Relaxed crystal structures

Zn2SiO5 (Imm2), relaxed in r2SCAN+rVV10:
{"group": "Imm2", "cell": {"a": 7.663, "b": 11.106, "c": 5.055}, "sites": [["Zn", "8e", 0.2227, 0.1538, 0], ["Si", "4d", 0, 0.1374, 0.488], ["O", "2a", 0, 0, 0.3749], ["O", "2b", 0, 0.5, 0.6289], ["O", "4c", 0.3472, 0, 0.9595], ["O", "4d", 0, 0.1421, 0.8084], ["O", "8e", 0.174, 0.1995, 0.3672]]}

HfGe2O6 (C2/c), relaxed in r2SCAN+rVV10:
{"group": "C2/c", "cell": {"a": 10.137, "b": 9.264, "c": 5.623, "beta": 109.47}, "sites": [["Hf", "4e", 0, 0.1067, 0.25], ["Ge", "8f", 0.2008, 0.4164, 0.2472], ["O", "8f", 0.1145, 0.0641, 0.6319], ["O", "8f", 0.1324, 0.493, 0.9506], ["O", "8f", 0.1466, 0.2389, 0.2264]]}

HfGe2O6 (P42/mnm), relaxed in r2SCAN+rVV10:
{"group": "P4_2/mnm", "cell": {"a": 4.557, "c": 8.947}, "sites": [["Hf", "2a", 0, 0, 0], ["Ge", "4e", 0, 0, 0.3333], ["O", "4f", 0.3187, 0.3187, 0], ["O", "8j", 0.2967, 0.2967, 0.3223]]}

HfO2 (P42/mnm), relaxed in r2SCAN+rVV10:
{"group": "P4_2/mnm", "cell": {"a": 4.825, "c": 3.216}, "sites": [["Hf", "2a", 0, 0, 0], ["O", "4f", 0.305, 0.305, 0]]}

HfSiO4 (I41/a), relaxed in r2SCAN+rVV10:
{"group": "I4_1/a", "origin": 2, "cell": {"a": 4.713, "c": 10.426}, "sites": [["Hf", "4a", 0, 0.25, 0.125], ["Si", "4b", 0, 0.25, 0.625], ["O", "16f", 0.1577, 0.0103, 0.2972]]}
